Relaxed crystal structures

ZnGaON (Pmn21), relaxed in HSE06:
{"group": "Pmn2_1", "cell": {"a": 3.204, "b": 5.58, "c": 5.209}, "sites": [["Ga", "2a", 0, 0.0746, 0], ["N", "2a", 0, 0.0727, 0.3691], ["Zn", "2a", 0, 0.4065, 0.4985], ["O", "2a", 0, 0.4036, 0.8897]]}

ZnGaPS (Pmn21), relaxed in HSE06:
{"group": "Pmn2_1", "cell": {"a": 3.849, "b": 7.708, "c": 5.457}, "sites": [["Ga", "2a", 0, 0.1182, 0], ["P", "2a", 0, 0.8728, 0.7454], ["Zn", "2a", 0, 0.6309, 1.0081], ["S", "2a", 0, 0.3749, 0.7649]]}

Zn4PSeSBr (I-4), relaxed in HSE06:
{"group": "I-4", "cell": {"a": 5.693, "c": 11.168}, "sites": [["P", "2a", 0, 0, 0], ["Se", "2b", 0, 0, 0.5], ["Br", "2c", 0, 0.5, 0.25], ["S", "2d", 0, 0.5, 0.75], ["Zn", "8g", 0.2655, 0.2089, 0.113]]}

Zn8P2SeS3Br2 (P-4), relaxed in HSE06:
{"group": "P-4", "cell": {"a": 5.607, "c": 11.27}, "sites": [["Br", "1a", 0, 0, 0], ["Br", "1d", 0.5, 0.5, 0.5], ["Se", "1c", 0.5, 0.5, 0], ["S", "1b", 0, 0, 0.5], ["S", "2g", 0, 0.5, 0.2544], ["P", "2g", 0, 0.5, 0.7459], ["Zn", "4h", 0.2753, 0.2656, 0.1455], ["Zn", "4h", 0.7811, 0.7707, 0.6373]]}
